Relaxed structures: CoAl12

Films of CoAl12 with (001) faces were cut to different thicknesses. Each has the bulk's composition, and bare surfaces. The in-plane lattice was held at the bulk's, and all atoms relaxed.

CoAl12 (Im-3), relaxed in PBEsol:
{"group": "Im-3", "cell": {"a": 7.426}, "sites": [["Al", "24g", 0, 0.3061, 0.1864], ["Co", "2a", 0, 0, 0]]}

The (001) surface of CoAl12 (Im-3), 3.7 Å film, relaxed in r2SCAN:
13
Lattice="7.4162 0 0 0 7.4162 0 0 0 15.8783" pbc="T T F"
Al 1.334 0 6.546
Al 6.083 0 6.546
Al 3.708 1.436 6.598
Al 3.708 5.98 6.598
Al 1.543 2.379 7.939
Al 5.873 2.379 7.939
Co 3.708 3.708 7.939
Al 1.543 5.037 7.939
Al 5.873 5.037 7.939
Al 1.334 0 9.333
Al 6.083 0 9.333
Al 3.708 1.436 9.28
Al 3.708 5.98 9.28

The (001) surface of CoAl12 (Im-3), 3.7 Å film, relaxed in PBEsol:
13
Lattice="7.4257 0 0 0 7.4257 0 0 0 15.8783" pbc="T T F"
Al 1.337 0 6.546
Al 6.088 0 6.546
Al 3.713 1.457 6.597
Al 3.713 5.969 6.597
Al 1.524 2.383 7.939
Al 5.901 2.383 7.939
Co 3.713 3.713 7.939
Al 1.524 5.043 7.939
Al 5.901 5.043 7.939
Al 1.337 0 9.332
Al 6.088 0 9.332
Al 3.713 1.457 9.281
Al 3.713 5.969 9.281

The (001) surface of CoAl12 (Im-3), 7.4 Å film, relaxed in r2SCAN:
26
Lattice="7.4162 0 0 0 7.4162 0 0 0 19.5909" pbc="T T F"
Al 1.342 0 6.589
Al 6.074 0 6.589
Al 3.708 1.457 6.682
Al 3.708 5.959 6.682
Al 1.49 2.374 7.875
Al 5.927 2.374 7.875
Al 1.49 5.042 7.875
Al 5.927 5.042 7.875
Co 3.708 3.708 8.201
Al 1.405 0 9.341
Al 6.011 0 9.341
Al 3.708 1.469 9.414
Al 3.708 5.947 9.414
Al 0 2.239 10.177
Al 2.303 3.708 10.249
Al 5.113 3.708 10.249
Al 0 5.177 10.177
Co 0 0 11.39
Al 2.218 1.334 11.716
Al 5.198 1.334 11.716
Al 2.218 6.083 11.716
Al 5.198 6.083 11.716
Al 0 2.251 12.909
Al 0 5.165 12.909
Al 2.366 3.708 13.002
Al 5.05 3.708 13.002

The (001) surface of CoAl12 (Im-3), 7.4 Å film, relaxed in PBEsol:
26
Lattice="7.4257 0 0 0 7.4257 0 0 0 19.5909" pbc="T T F"
Al 1.343 0 6.579
Al 6.082 0 6.579
Al 3.713 1.498 6.652
Al 3.713 5.928 6.652
Al 1.476 2.381 7.87
Al 5.949 2.381 7.87
Al 1.476 5.045 7.87
Al 5.949 5.045 7.87
Co 3.713 3.713 8.208
Al 1.399 0 9.334
Al 6.027 0 9.334
Al 3.713 1.465 9.394
Al 3.713 5.961 9.394
Al 0 2.248 10.197
Al 0 5.178 10.197
Al 2.314 3.713 10.257
Al 5.112 3.713 10.257
Co 0 0 11.383
Al 2.237 1.332 11.721
Al 5.189 1.332 11.721
Al 2.237 6.094 11.721
Al 5.189 6.094 11.721
Al 0 2.215 12.939
Al 0 5.211 12.939
Al 2.369 3.713 13.012
Al 5.056 3.713 13.012

The (001) surface of CoAl12 (Im-3), 11.1 Å film, relaxed in r2SCAN:
39
Lattice="7.4162 0 0 0 7.4162 0 0 0 23.3034" pbc="T T F"
Al 1.341 0 6.602
Al 6.075 0 6.602
Al 3.708 1.509 6.626
Al 3.708 5.907 6.626
Al 1.46 2.37 7.882
Al 5.956 2.37 7.882
Al 1.46 5.046 7.882
Al 5.956 5.046 7.882
Co 3.708 3.708 8.167
Al 1.39 0 9.382
Al 6.026 0 9.382
Al 3.708 1.449 9.365
Al 3.708 5.968 9.365
Al 2.318 3.708 10.235
Al 5.098 3.708 10.235
Al 0 2.259 10.261
Al 0 5.158 10.261
Co 0 0 11.652
Al 2.252 1.374 11.652
Al 5.164 1.374 11.652
Al 2.252 6.042 11.652
Al 5.164 6.042 11.652
Al 0 2.259 13.043
Al 0 5.158 13.043
Al 2.318 3.708 13.069
Al 5.098 3.708 13.069
Al 1.39 0 13.921
Al 6.026 0 13.921
Al 3.708 1.449 13.938
Al 3.708 5.968 13.938
Co 3.708 3.708 15.137
Al 1.46 2.37 15.422
Al 5.956 2.37 15.422
Al 1.46 5.046 15.422
Al 5.956 5.046 15.422
Al 1.341 0 16.702
Al 6.075 0 16.702
Al 3.708 1.509 16.677
Al 3.708 5.907 16.677

The (001) surface of CoAl12 (Im-3), 11.1 Å film, relaxed in PBEsol:
39
Lattice="7.4257 0 0 0 7.4257 0 0 0 23.3034" pbc="T T F"
Al 1.344 0 6.594
Al 6.081 0 6.594
Al 3.713 1.538 6.606
Al 3.713 5.887 6.606
Al 1.448 2.377 7.868
Al 5.977 2.377 7.868
Al 1.448 5.048 7.868
Al 5.977 5.048 7.868
Co 3.713 3.713 8.177
Al 1.385 0 9.377
Al 6.04 0 9.377
Al 3.713 1.443 9.351
Al 3.713 5.983 9.351
Al 2.323 3.713 10.237
Al 5.102 3.713 10.237
Al 0 2.266 10.265
Al 0 5.16 10.265
Co 0 0 11.652
Al 2.262 1.37 11.652
Al 5.163 1.37 11.652
Al 2.262 6.056 11.652
Al 5.163 6.056 11.652
Al 0 2.266 13.039
Al 0 5.16 13.039
Al 2.323 3.713 13.066
Al 5.102 3.713 13.066
Al 1.385 0 13.926
Al 6.04 0 13.926
Al 3.713 1.443 13.952
Al 3.713 5.983 13.952
Co 3.713 3.713 15.127
Al 1.448 2.377 15.436
Al 5.977 2.377 15.436
Al 1.448 5.048 15.436
Al 5.977 5.048 15.436
Al 1.344 0 16.709
Al 6.081 0 16.709
Al 3.713 1.538 16.698
Al 3.713 5.887 16.698
